Relaxed structures from a DFT study of SF6 adsorbed on bare Rh(111)

They can include metastable forms and reference structures, such as a clean host or a free molecule. Learned potentials proposed many of the starting structures, and made any amorphous part.

A slab (F6Rh64S), relaxed in r2SCAN+rVV10 with the first 32 atoms held:
71
Lattice="10.7142 0 0 -5.3571 9.2788 0 0 0 27" pbc="T T F"
Rh 0 1.546 5
Rh 2.679 1.546 5
Rh 5.357 1.546 5
Rh 8.036 1.546 5
Rh -1.339 3.866 5
Rh 1.339 3.866 5
Rh 4.018 3.866 5
Rh 6.696 3.866 5
Rh -2.679 6.186 5
Rh 0 6.186 5
Rh 2.679 6.186 5
Rh 5.357 6.186 5
Rh -4.018 8.506 5
Rh -1.339 8.506 5
Rh 1.339 8.506 5
Rh 4.018 8.506 5
Rh 1.339 0.773 7.187
Rh 4.018 0.773 7.187
Rh 6.696 0.773 7.187
Rh 9.375 0.773 7.187
Rh 0 3.093 7.187
Rh 2.679 3.093 7.187
Rh 5.357 3.093 7.187
Rh 8.036 3.093 7.187
Rh -1.339 5.413 7.187
Rh 1.339 5.413 7.187
Rh 4.018 5.413 7.187
Rh 6.696 5.413 7.187
Rh -2.679 7.732 7.187
Rh 0 7.732 7.187
Rh 2.679 7.732 7.187
Rh 5.357 7.732 7.187
Rh 2.674 0.003 9.337
Rh 5.352 0.003 9.337
Rh 8.031 0.003 9.337
Rh 10.709 0.003 9.337
Rh 1.334 2.322 9.337
Rh 4.013 2.322 9.338
Rh 6.692 2.322 9.337
Rh 9.37 2.322 9.337
Rh -0.005 4.642 9.338
Rh 2.674 4.642 9.338
Rh 5.352 4.642 9.338
Rh 8.031 4.642 9.337
Rh -1.344 6.962 9.337
Rh 1.334 6.962 9.338
Rh 4.013 6.962 9.337
Rh 6.692 6.962 9.338
Rh -0.007 1.551 11.492
Rh 2.671 1.552 11.492
Rh 5.35 1.551 11.492
Rh 8.028 1.551 11.492
Rh -1.347 3.869 11.491
Rh 1.332 3.87 11.492
Rh 4.011 3.87 11.492
Rh 6.689 3.87 11.492
Rh -2.689 6.189 11.49
Rh -0.005 6.189 11.49
Rh 2.672 6.19 11.492
Rh 5.349 6.19 11.492
Rh -4.027 8.511 11.491
Rh -1.347 8.513 11.49
Rh 1.333 8.511 11.491
Rh 4.01 8.51 11.492
F -2.466 6.35 14.562
F -0.235 6.34 14.561
F -1.342 8.278 14.553
S -1.347 6.993 15.474
F -1.352 5.711 16.383
F -2.458 7.645 16.375
F -0.231 7.636 16.374

A slab (F6Rh64S), relaxed in r2SCAN+rVV10 with the first 32 atoms held:
71
Lattice="10.7142 0 0 -5.3571 9.2788 0 0 0 27" pbc="T T F"
Rh 0 1.546 5
Rh 2.679 1.546 5
Rh 5.357 1.546 5
Rh 8.036 1.546 5
Rh -1.339 3.866 5
Rh 1.339 3.866 5
Rh 4.018 3.866 5
Rh 6.696 3.866 5
Rh -2.679 6.186 5
Rh 0 6.186 5
Rh 2.679 6.186 5
Rh 5.357 6.186 5
Rh -4.018 8.506 5
Rh -1.339 8.506 5
Rh 1.339 8.506 5
Rh 4.018 8.506 5
Rh 1.339 0.773 7.187
Rh 4.018 0.773 7.187
Rh 6.696 0.773 7.187
Rh 9.375 0.773 7.187
Rh 0 3.093 7.187
Rh 2.679 3.093 7.187
Rh 5.357 3.093 7.187
Rh 8.036 3.093 7.187
Rh -1.339 5.413 7.187
Rh 1.339 5.413 7.187
Rh 4.018 5.413 7.187
Rh 6.696 5.413 7.187
Rh -2.679 7.732 7.187
Rh 0 7.732 7.187
Rh 2.679 7.732 7.187
Rh 5.357 7.732 7.187
Rh 2.674 0.003 9.338
Rh 5.352 0.003 9.337
Rh 8.031 0.003 9.338
Rh 10.709 0.003 9.338
Rh 1.335 2.323 9.337
Rh 4.013 2.322 9.337
Rh 6.692 2.322 9.337
Rh 9.37 2.322 9.338
Rh -0.004 4.642 9.337
Rh 2.674 4.642 9.337
Rh 5.352 4.642 9.337
Rh 8.031 4.642 9.337
Rh -1.344 6.962 9.337
Rh 1.334 6.961 9.337
Rh 4.013 6.962 9.337
Rh 6.691 6.962 9.338
Rh 5.347 1.549 11.49
Rh 8.031 1.549 11.49
Rh -0.006 1.551 11.492
Rh 2.67 1.551 11.492
Rh -1.345 3.871 11.491
Rh 1.332 3.87 11.492
Rh 4.009 3.871 11.491
Rh 6.689 3.873 11.49
Rh -2.686 6.191 11.492
Rh -0.008 6.19 11.492
Rh 2.671 6.19 11.492
Rh 5.349 6.191 11.492
Rh -4.025 8.51 11.493
Rh -1.347 8.509 11.492
Rh 1.332 8.508 11.491
Rh 4.011 8.509 11.492
F 5.592 1.657 14.563
F 7.824 1.661 14.552
F 6.705 3.591 14.566
S 6.711 2.299 15.475
F 6.718 1.009 16.373
F 5.601 2.936 16.387
F 7.829 2.94 16.376

A slab (F6Rh64S), relaxed in r2SCAN+rVV10 with the first 32 atoms held:
71
Lattice="10.7142 0 0 -5.3571 9.2788 0 0 0 27" pbc="T T F"
Rh 0 1.546 5
Rh 2.679 1.546 5
Rh 5.357 1.546 5
Rh 8.036 1.546 5
Rh -1.339 3.866 5
Rh 1.339 3.866 5
Rh 4.018 3.866 5
Rh 6.696 3.866 5
Rh -2.679 6.186 5
Rh 0 6.186 5
Rh 2.679 6.186 5
Rh 5.357 6.186 5
Rh -4.018 8.506 5
Rh -1.339 8.506 5
Rh 1.339 8.506 5
Rh 4.018 8.506 5
Rh 1.339 0.773 7.187
Rh 4.018 0.773 7.187
Rh 6.696 0.773 7.187
Rh 9.375 0.773 7.187
Rh 0 3.093 7.187
Rh 2.679 3.093 7.187
Rh 5.357 3.093 7.187
Rh 8.036 3.093 7.187
Rh -1.339 5.413 7.187
Rh 1.339 5.413 7.187
Rh 4.018 5.413 7.187
Rh 6.696 5.413 7.187
Rh -2.679 7.732 7.187
Rh 0 7.732 7.187
Rh 2.679 7.732 7.187
Rh 5.357 7.732 7.187
Rh 2.674 0.003 9.337
Rh 5.352 0.003 9.338
Rh 8.031 0.003 9.337
Rh 10.709 0.002 9.337
Rh 1.334 2.322 9.337
Rh 4.013 2.322 9.338
Rh 6.691 2.322 9.338
Rh 9.37 2.322 9.337
Rh -0.005 4.642 9.337
Rh 2.674 4.642 9.338
Rh 5.352 4.642 9.337
Rh 8.031 4.642 9.337
Rh -1.344 6.962 9.337
Rh 1.334 6.962 9.338
Rh 4.013 6.962 9.337
Rh 6.691 6.962 9.337
Rh -0.007 1.549 11.491
Rh 2.671 1.55 11.492
Rh 5.35 1.551 11.492
Rh 8.028 1.55 11.492
Rh -1.349 3.869 11.49
Rh 1.334 3.869 11.49
Rh 4.011 3.871 11.492
Rh 6.688 3.87 11.492
Rh -2.687 6.191 11.491
Rh -0.008 6.193 11.49
Rh 2.673 6.191 11.491
Rh 5.35 6.19 11.492
Rh -4.025 8.51 11.492
Rh -1.347 8.511 11.492
Rh 1.332 8.51 11.492
Rh 4.01 8.51 11.492
F -1.164 4.041 14.559
F 1.066 3.976 14.564
F 0.008 5.941 14.554
S -0.032 4.656 15.474
F -0.072 3.374 16.382
F -1.129 5.335 16.372
F 1.098 5.27 16.377

A slab (F6Rh64S), relaxed in r2SCAN+rVV10 with the first 32 atoms held:
71
Lattice="10.7142 0 0 -5.3571 9.2788 0 0 0 27" pbc="T T F"
Rh 0 1.546 5
Rh 2.679 1.546 5
Rh 5.357 1.546 5
Rh 8.036 1.546 5
Rh -1.339 3.866 5
Rh 1.339 3.866 5
Rh 4.018 3.866 5
Rh 6.696 3.866 5
Rh -2.679 6.186 5
Rh 0 6.186 5
Rh 2.679 6.186 5
Rh 5.357 6.186 5
Rh -4.018 8.506 5
Rh -1.339 8.506 5
Rh 1.339 8.506 5
Rh 4.018 8.506 5
Rh 1.339 0.773 7.187
Rh 4.018 0.773 7.187
Rh 6.696 0.773 7.187
Rh 9.375 0.773 7.187
Rh 0 3.093 7.187
Rh 2.679 3.093 7.187
Rh 5.357 3.093 7.187
Rh 8.036 3.093 7.187
Rh -1.339 5.413 7.187
Rh 1.339 5.413 7.187
Rh 4.018 5.413 7.187
Rh 6.696 5.413 7.187
Rh -2.679 7.732 7.187
Rh 0 7.732 7.187
Rh 2.679 7.732 7.187
Rh 5.357 7.732 7.187
Rh 2.674 0.003 9.337
Rh 5.352 0.003 9.337
Rh 8.031 0.003 9.337
Rh 10.709 0.003 9.337
Rh 1.335 2.322 9.337
Rh 4.013 2.322 9.338
Rh 6.692 2.322 9.337
Rh 9.37 2.322 9.337
Rh -0.005 4.642 9.338
Rh 2.674 4.642 9.337
Rh 5.352 4.642 9.337
Rh 8.031 4.642 9.337
Rh -1.344 6.962 9.338
Rh 1.335 6.962 9.337
Rh 4.013 6.962 9.337
Rh 6.691 6.962 9.337
Rh -0.007 1.55 11.492
Rh 2.671 1.551 11.492
Rh 5.35 1.551 11.492
Rh 8.028 1.55 11.492
Rh -1.347 3.868 11.491
Rh 1.334 3.869 11.491
Rh 4.011 3.871 11.492
Rh 6.687 3.869 11.491
Rh -2.688 6.191 11.49
Rh -0.005 6.191 11.49
Rh 2.672 6.19 11.492
Rh 5.349 6.19 11.492
Rh -4.025 8.511 11.492
Rh -1.347 8.512 11.491
Rh 1.332 8.51 11.492
Rh 4.01 8.51 11.492
F -1.33 4.165 14.57
F -2.491 6.071 14.553
F -0.26 6.123 14.554
S -1.361 5.461 15.474
F -2.46 4.799 16.383
F -0.233 4.852 16.383
F -1.392 6.754 16.366

A slab (F6Rh64S), relaxed in r2SCAN+rVV10 with the first 32 atoms held:
71
Lattice="10.7142 0 0 -5.3571 9.2788 0 0 0 27" pbc="T T F"
Rh 0 1.546 5
Rh 2.679 1.546 5
Rh 5.357 1.546 5
Rh 8.036 1.546 5
Rh -1.339 3.866 5
Rh 1.339 3.866 5
Rh 4.018 3.866 5
Rh 6.696 3.866 5
Rh -2.679 6.186 5
Rh 0 6.186 5
Rh 2.679 6.186 5
Rh 5.357 6.186 5
Rh -4.018 8.506 5
Rh -1.339 8.506 5
Rh 1.339 8.506 5
Rh 4.018 8.506 5
Rh 1.339 0.773 7.187
Rh 4.018 0.773 7.187
Rh 6.696 0.773 7.187
Rh 9.375 0.773 7.187
Rh 0 3.093 7.187
Rh 2.679 3.093 7.187
Rh 5.357 3.093 7.187
Rh 8.036 3.093 7.187
Rh -1.339 5.413 7.187
Rh 1.339 5.413 7.187
Rh 4.018 5.413 7.187
Rh 6.696 5.413 7.187
Rh -2.679 7.732 7.187
Rh 0 7.732 7.187
Rh 2.679 7.732 7.187
Rh 5.357 7.732 7.187
Rh 2.677 0.004 9.33
Rh 10.706 0.004 9.329
Rh -1.34 2.327 9.329
Rh 1.334 2.333 9.338
Rh 4.009 2.328 9.33
Rh 6.691 2.323 9.329
Rh -2.675 4.642 9.329
Rh 5.345 4.643 9.33
Rh -1.335 6.957 9.339
Rh 4.004 6.957 9.338
Rh 6.691 6.958 9.33
Rh 0 9.275 9.329
Rh 2.672 9.276 9.329
Rh 0.007 4.65 9.379
Rh 2.66 4.65 9.382
Rh 1.334 6.947 9.379
Rh -0.016 1.535 11.48
Rh 2.68 1.532 11.48
Rh 5.355 1.552 11.482
Rh 8.024 1.553 11.483
Rh 1.335 3.839 11.535
Rh -1.373 3.856 11.479
Rh 4.039 3.854 11.482
Rh 6.69 3.865 11.482
Rh -2.71 6.192 11.479
Rh -0.04 6.209 11.538
Rh 2.7 6.202 11.535
Rh 5.37 6.192 11.48
Rh -4.028 8.511 11.48
Rh -1.361 8.529 11.479
Rh 1.331 8.54 11.48
Rh 4.019 8.525 11.48
F 1.29 3.476 13.526
F -0.381 6.406 13.524
F 2.995 6.413 13.526
S 1.305 5.428 14.66
F 0.162 4.769 15.503
F 2.448 4.766 15.501
F 1.306 6.745 15.506

A slab (F6Rh64S), relaxed in r2SCAN+rVV10 with the first 32 atoms held:
71
Lattice="10.7142 0 0 -5.3571 9.2788 0 0 0 27" pbc="T T F"
Rh 0 1.546 5
Rh 2.679 1.546 5
Rh 5.357 1.546 5
Rh 8.036 1.546 5
Rh -1.339 3.866 5
Rh 1.339 3.866 5
Rh 4.018 3.866 5
Rh 6.696 3.866 5
Rh -2.679 6.186 5
Rh 0 6.186 5
Rh 2.679 6.186 5
Rh 5.357 6.186 5
Rh -4.018 8.506 5
Rh -1.339 8.506 5
Rh 1.339 8.506 5
Rh 4.018 8.506 5
Rh 1.339 0.773 7.187
Rh 4.018 0.773 7.187
Rh 6.696 0.773 7.187
Rh 9.375 0.773 7.187
Rh 0 3.093 7.187
Rh 2.679 3.093 7.187
Rh 5.357 3.093 7.187
Rh 8.036 3.093 7.187
Rh -1.339 5.413 7.187
Rh 1.339 5.413 7.187
Rh 4.018 5.413 7.187
Rh 6.696 5.413 7.187
Rh -2.679 7.732 7.187
Rh 0 7.732 7.187
Rh 2.679 7.732 7.187
Rh 5.357 7.732 7.187
Rh 2.679 0.002 9.325
Rh 8.029 0.004 9.322
Rh 1.335 2.325 9.324
Rh 4.017 2.321 9.326
Rh 6.698 2.329 9.329
Rh -0.006 4.639 9.333
Rh 5.361 4.644 9.331
Rh -1.348 6.959 9.331
Rh 1.319 6.952 9.346
Rh 4.013 6.96 9.322
Rh -1.345 2.337 9.354
Rh -2.671 4.648 9.376
Rh 2.674 4.667 9.365
Rh -4.01 6.952 9.353
Rh 0.021 9.265 9.364
Rh 5.33 9.265 9.362
Rh 0.009 1.54 11.478
Rh 2.677 1.551 11.479
Rh 5.344 1.562 11.487
Rh 8.02 1.569 11.479
Rh -1.329 3.843 11.53
Rh 1.358 3.849 11.475
Rh 4.019 3.86 11.485
Rh 6.667 3.86 11.488
Rh -2.701 6.213 11.532
Rh -0.015 6.184 11.53
Rh 2.678 6.157 11.501
Rh 5.358 6.174 11.479
Rh -4.023 8.526 11.48
Rh -1.356 8.537 11.475
Rh 1.304 8.534 11.504
Rh 4.038 8.527 11.498
F 2.642 7.748 13.061
F -1.083 3.994 13.586
F -2.452 6.383 13.586
S -0.527 5.897 14.009
F 0.898 5.375 14.492
F -0.254 7.39 14.491
F -1.159 5.536 15.401

A slab (F6Rh64S), relaxed in r2SCAN+rVV10 with the first 32 atoms held:
71
Lattice="10.7142 0 0 -5.3571 9.2788 0 0 0 27" pbc="T T F"
Rh 0 1.546 5
Rh 2.679 1.546 5
Rh 5.357 1.546 5
Rh 8.036 1.546 5
Rh -1.339 3.866 5
Rh 1.339 3.866 5
Rh 4.018 3.866 5
Rh 6.696 3.866 5
Rh -2.679 6.186 5
Rh 0 6.186 5
Rh 2.679 6.186 5
Rh 5.357 6.186 5
Rh -4.018 8.506 5
Rh -1.339 8.506 5
Rh 1.339 8.506 5
Rh 4.018 8.506 5
Rh 1.339 0.773 7.187
Rh 4.018 0.773 7.187
Rh 6.696 0.773 7.187
Rh 9.375 0.773 7.187
Rh 0 3.093 7.187
Rh 2.679 3.093 7.187
Rh 5.357 3.093 7.187
Rh 8.036 3.093 7.187
Rh -1.339 5.413 7.187
Rh 1.339 5.413 7.187
Rh 4.018 5.413 7.187
Rh 6.696 5.413 7.187
Rh -2.679 7.732 7.187
Rh 0 7.732 7.187
Rh 2.679 7.732 7.187
Rh 5.357 7.732 7.187
Rh 8.027 0.002 9.329
Rh 4.015 2.321 9.332
Rh 6.692 2.322 9.329
Rh 9.369 2.326 9.329
Rh -2.682 4.649 9.345
Rh -0.008 4.647 9.324
Rh 2.674 4.642 9.324
Rh 5.355 4.641 9.332
Rh -4.008 6.958 9.349
Rh 1.329 6.963 9.324
Rh -5.353 9.277 9.324
Rh -2.673 9.271 9.349
Rh -0.01 9.277 9.345
Rh 1.339 2.347 9.369
Rh 3.994 6.946 9.37
Rh -1.328 6.952 9.398
Rh -0.014 1.543 11.483
Rh 8.034 1.547 11.483
Rh 2.667 1.56 11.484
Rh 5.358 1.56 11.482
Rh -1.362 3.838 11.478
Rh 1.333 3.835 11.502
Rh 4.036 3.856 11.48
Rh 6.685 3.859 11.482
Rh -2.71 6.173 11.538
Rh -0.013 6.194 11.492
Rh 2.702 6.207 11.502
Rh 5.34 6.189 11.484
Rh -4.05 8.524 11.48
Rh -1.344 8.54 11.537
Rh 1.352 8.539 11.478
Rh 4.014 8.52 11.483
F 1.346 5.409 13.091
F -2.779 6.102 13.6
F -1.317 8.636 13.6
S -0.975 6.75 14.401
F -0.826 5.335 15.097
F 0.325 7.331 15.095
F -1.907 7.288 15.521

A slab (F6Rh64S), relaxed in rev-vdW-DF2 with the first 32 atoms held:
71
Lattice="10.7806 0 0 -5.3903 9.3363 0 0 0 27.1674" pbc="T T F"
Rh 0 1.556 5.031
Rh 2.696 1.556 5.031
Rh 5.39 1.556 5.031
Rh 8.086 1.556 5.031
Rh -1.347 3.89 5.031
Rh 1.347 3.89 5.031
Rh 4.043 3.89 5.031
Rh 6.737 3.89 5.031
Rh -2.696 6.224 5.031
Rh 0 6.224 5.031
Rh 2.696 6.224 5.031
Rh 5.39 6.224 5.031
Rh -4.043 8.559 5.031
Rh -1.347 8.559 5.031
Rh 1.347 8.559 5.031
Rh 4.043 8.559 5.031
Rh 1.347 0.778 7.232
Rh 4.043 0.778 7.232
Rh 6.737 0.778 7.232
Rh 9.433 0.778 7.232
Rh 0 3.112 7.232
Rh 2.696 3.112 7.232
Rh 5.39 3.112 7.232
Rh 8.086 3.112 7.232
Rh -1.347 5.447 7.232
Rh 1.347 5.447 7.232
Rh 4.043 5.447 7.232
Rh 6.738 5.447 7.232
Rh -2.696 7.78 7.232
Rh 0 7.78 7.232
Rh 2.696 7.78 7.232
Rh 5.39 7.78 7.232
Rh 2.689 0.004 9.397
Rh 5.385 0.004 9.398
Rh 8.08 0.004 9.398
Rh 10.775 0.003 9.398
Rh 1.342 2.337 9.398
Rh 4.037 2.337 9.398
Rh 6.732 2.337 9.398
Rh 9.427 2.337 9.398
Rh -0.006 4.672 9.397
Rh 2.689 4.672 9.398
Rh 5.384 4.672 9.398
Rh 8.08 4.672 9.397
Rh -1.353 7.006 9.397
Rh 1.342 7.006 9.397
Rh 4.037 7.006 9.398
Rh 6.732 7.006 9.398
Rh -0.008 1.561 11.564
Rh 2.687 1.561 11.564
Rh 5.383 1.561 11.564
Rh 8.078 1.561 11.564
Rh -1.355 3.894 11.562
Rh 1.34 3.894 11.563
Rh 4.035 3.895 11.564
Rh 6.729 3.894 11.563
Rh -2.704 6.23 11.561
Rh -0.006 6.23 11.561
Rh 2.688 6.229 11.564
Rh 5.382 6.229 11.564
Rh -4.051 8.563 11.564
Rh -1.355 8.564 11.563
Rh 1.34 8.563 11.564
Rh 4.035 8.563 11.564
F -2.479 6.29 14.82
F -0.221 6.302 14.82
F -1.339 4.342 14.875
S -1.347 5.67 15.763
F -1.354 6.997 16.642
F -2.471 5.039 16.697
F -0.216 5.052 16.698

A slab (F6Rh64S), relaxed in vdW-DF2 with the first 32 atoms held:
71
Lattice="11.1738 0 0 -5.5869 9.6768 0 0 0 28.1583" pbc="T T F"
Rh 0 1.612 5.215
Rh 2.794 1.612 5.215
Rh 5.587 1.612 5.215
Rh 8.381 1.612 5.215
Rh -1.396 4.032 5.215
Rh 1.396 4.032 5.215
Rh 4.19 4.032 5.215
Rh 6.983 4.032 5.215
Rh -2.794 6.451 5.215
Rh 0 6.451 5.215
Rh 2.794 6.451 5.215
Rh 5.587 6.451 5.215
Rh -4.19 8.871 5.215
Rh -1.396 8.871 5.215
Rh 1.396 8.871 5.215
Rh 4.19 8.871 5.215
Rh 1.396 0.806 7.495
Rh 4.19 0.806 7.495
Rh 6.983 0.806 7.495
Rh 9.777 0.806 7.495
Rh 0 3.226 7.495
Rh 2.794 3.226 7.495
Rh 5.587 3.226 7.495
Rh 8.381 3.226 7.495
Rh -1.396 5.645 7.495
Rh 1.396 5.645 7.495
Rh 4.19 5.645 7.495
Rh 6.983 5.645 7.495
Rh -2.794 8.064 7.495
Rh 0 8.064 7.495
Rh 2.794 8.064 7.495
Rh 5.587 8.064 7.495
Rh -0.002 0.004 9.724
Rh 8.373 0.004 9.724
Rh -1.402 2.437 9.741
Rh 1.387 2.428 9.727
Rh 4.185 2.422 9.727
Rh 6.983 2.427 9.726
Rh 2.781 4.842 9.727
Rh 5.591 4.841 9.726
Rh -4.181 7.252 9.742
Rh 1.378 7.253 9.741
Rh 4.186 7.257 9.724
Rh -2.794 9.672 9.726
Rh -0.008 9.673 9.726
Rh -2.783 4.849 9.785
Rh -0.02 4.851 9.787
Rh -1.402 7.243 9.786
Rh 0.004 1.592 11.966
Rh 2.791 1.619 11.972
Rh 5.577 1.619 11.975
Rh 8.363 1.596 11.966
Rh -1.399 4 12.036
Rh 1.427 4.015 11.97
Rh 4.184 4.031 11.973
Rh 6.942 4.016 11.967
Rh -2.84 6.476 12.04
Rh 0.025 6.472 12.037
Rh 2.813 6.457 11.966
Rh 5.55 6.458 11.966
Rh -4.215 8.899 11.966
Rh -1.405 8.914 11.967
Rh 1.403 8.894 11.966
Rh 4.181 8.876 11.969
F -1.408 3.723 14.104
F -3.096 6.609 14.107
F 0.245 6.638 14.106
S -1.417 5.657 15.383
F -2.594 4.966 16.258
F -0.229 4.983 16.256
F -1.427 7.022 16.255

A slab (F6Rh64S), relaxed in rev-vdW-DF2 with the first 32 atoms held:
71
Lattice="10.7806 0 0 -5.3903 9.3363 0 0 0 27.1674" pbc="T T F"
Rh 0 1.556 5.031
Rh 2.696 1.556 5.031
Rh 5.39 1.556 5.031
Rh 8.086 1.556 5.031
Rh -1.347 3.89 5.031
Rh 1.347 3.89 5.031
Rh 4.043 3.89 5.031
Rh 6.737 3.89 5.031
Rh -2.696 6.224 5.031
Rh 0 6.224 5.031
Rh 2.696 6.224 5.031
Rh 5.39 6.224 5.031
Rh -4.043 8.559 5.031
Rh -1.347 8.559 5.031
Rh 1.347 8.559 5.031
Rh 4.043 8.559 5.031
Rh 1.347 0.778 7.232
Rh 4.043 0.778 7.232
Rh 6.737 0.778 7.232
Rh 9.433 0.778 7.232
Rh 0 3.112 7.232
Rh 2.696 3.112 7.232
Rh 5.39 3.112 7.232
Rh 8.086 3.112 7.232
Rh -1.347 5.447 7.232
Rh 1.347 5.447 7.232
Rh 4.043 5.447 7.232
Rh 6.738 5.447 7.232
Rh -2.696 7.78 7.232
Rh 0 7.78 7.232
Rh 2.696 7.78 7.232
Rh 5.39 7.78 7.232
Rh 2.694 0.002 9.385
Rh 8.079 0.004 9.384
Rh 1.342 2.339 9.385
Rh 4.04 2.336 9.387
Rh 6.738 2.344 9.389
Rh -1.354 2.352 9.413
Rh -2.688 4.678 9.439
Rh -0.01 4.669 9.4
Rh 2.69 4.695 9.421
Rh 5.393 4.673 9.39
Rh -4.036 6.996 9.412
Rh -1.359 7.001 9.399
Rh 1.331 6.999 9.397
Rh 4.038 7.004 9.385
Rh 0.019 9.324 9.421
Rh 5.365 9.325 9.418
Rh 0.012 1.55 11.549
Rh 8.069 1.575 11.547
Rh 1.366 3.876 11.546
Rh 5.387 6.213 11.549
Rh -1.362 8.587 11.546
Rh 2.694 1.561 11.552
Rh 5.376 1.571 11.558
Rh -1.338 3.867 11.608
Rh 4.042 3.884 11.555
Rh 6.707 3.882 11.557
Rh -0.009 6.226 11.584
Rh 2.692 6.196 11.57
Rh -2.717 6.252 11.609
Rh -4.047 8.582 11.551
Rh 1.312 8.585 11.574
Rh 4.063 8.58 11.568
F 2.661 7.797 13.154
F -1.174 3.935 13.669
F -2.582 6.393 13.669
S -0.613 5.886 14.185
F 0.836 5.361 14.666
F -0.331 7.401 14.667
F -1.264 5.514 15.596

A slab (F6Rh64S), relaxed in vdW-DF2 with the first 32 atoms held:
71
Lattice="11.1738 0 0 -5.5869 9.6768 0 0 0 28.1583" pbc="T T F"
Rh 0 1.612 5.215
Rh 2.794 1.612 5.215
Rh 5.587 1.612 5.215
Rh 8.381 1.612 5.215
Rh -1.396 4.032 5.215
Rh 1.396 4.032 5.215
Rh 4.19 4.032 5.215
Rh 6.983 4.032 5.215
Rh -2.794 6.451 5.215
Rh 0 6.451 5.215
Rh 2.794 6.451 5.215
Rh 5.587 6.451 5.215
Rh -4.19 8.871 5.215
Rh -1.396 8.871 5.215
Rh 1.396 8.871 5.215
Rh 4.19 8.871 5.215
Rh 1.396 0.806 7.495
Rh 4.19 0.806 7.495
Rh 6.983 0.806 7.495
Rh 9.777 0.806 7.495
Rh 0 3.226 7.495
Rh 2.794 3.226 7.495
Rh 5.587 3.226 7.495
Rh 8.381 3.226 7.495
Rh -1.396 5.645 7.495
Rh 1.396 5.645 7.495
Rh 4.19 5.645 7.495
Rh 6.983 5.645 7.495
Rh -2.794 8.064 7.495
Rh 0 8.064 7.495
Rh 2.794 8.064 7.495
Rh 5.587 8.064 7.495
Rh 2.792 0 9.722
Rh 8.375 0.003 9.722
Rh 1.392 2.423 9.719
Rh 4.188 2.42 9.723
Rh 6.986 2.428 9.725
Rh -0.016 4.838 9.747
Rh 5.592 4.843 9.727
Rh -1.41 7.251 9.744
Rh 1.384 7.256 9.726
Rh 4.186 7.259 9.721
Rh -1.404 2.438 9.754
Rh -2.785 4.848 9.783
Rh 2.787 4.869 9.767
Rh -4.182 7.249 9.754
Rh 0.024 9.66 9.767
Rh 5.558 9.663 9.766
Rh 0.019 1.607 11.968
Rh 2.794 1.617 11.97
Rh 5.57 1.63 11.979
Rh 8.36 1.633 11.964
Rh -1.387 4.005 12.042
Rh 1.417 4.015 11.967
Rh 4.19 4.021 11.976
Rh 6.947 4.02 11.973
Rh 2.788 6.398 11.993
Rh 5.58 6.437 11.966
Rh -2.82 6.484 12.043
Rh -0.005 6.454 11.977
Rh -4.192 8.898 11.971
Rh -1.411 8.898 11.968
Rh 1.339 8.906 12.004
Rh 4.229 8.902 11.992
F 2.746 8.088 13.581
F -1.314 3.99 14.162
F -2.802 6.575 14.163
S -0.852 5.977 14.9
F 0.592 5.43 15.464
F -0.6 7.5 15.464
F -1.638 5.524 16.238
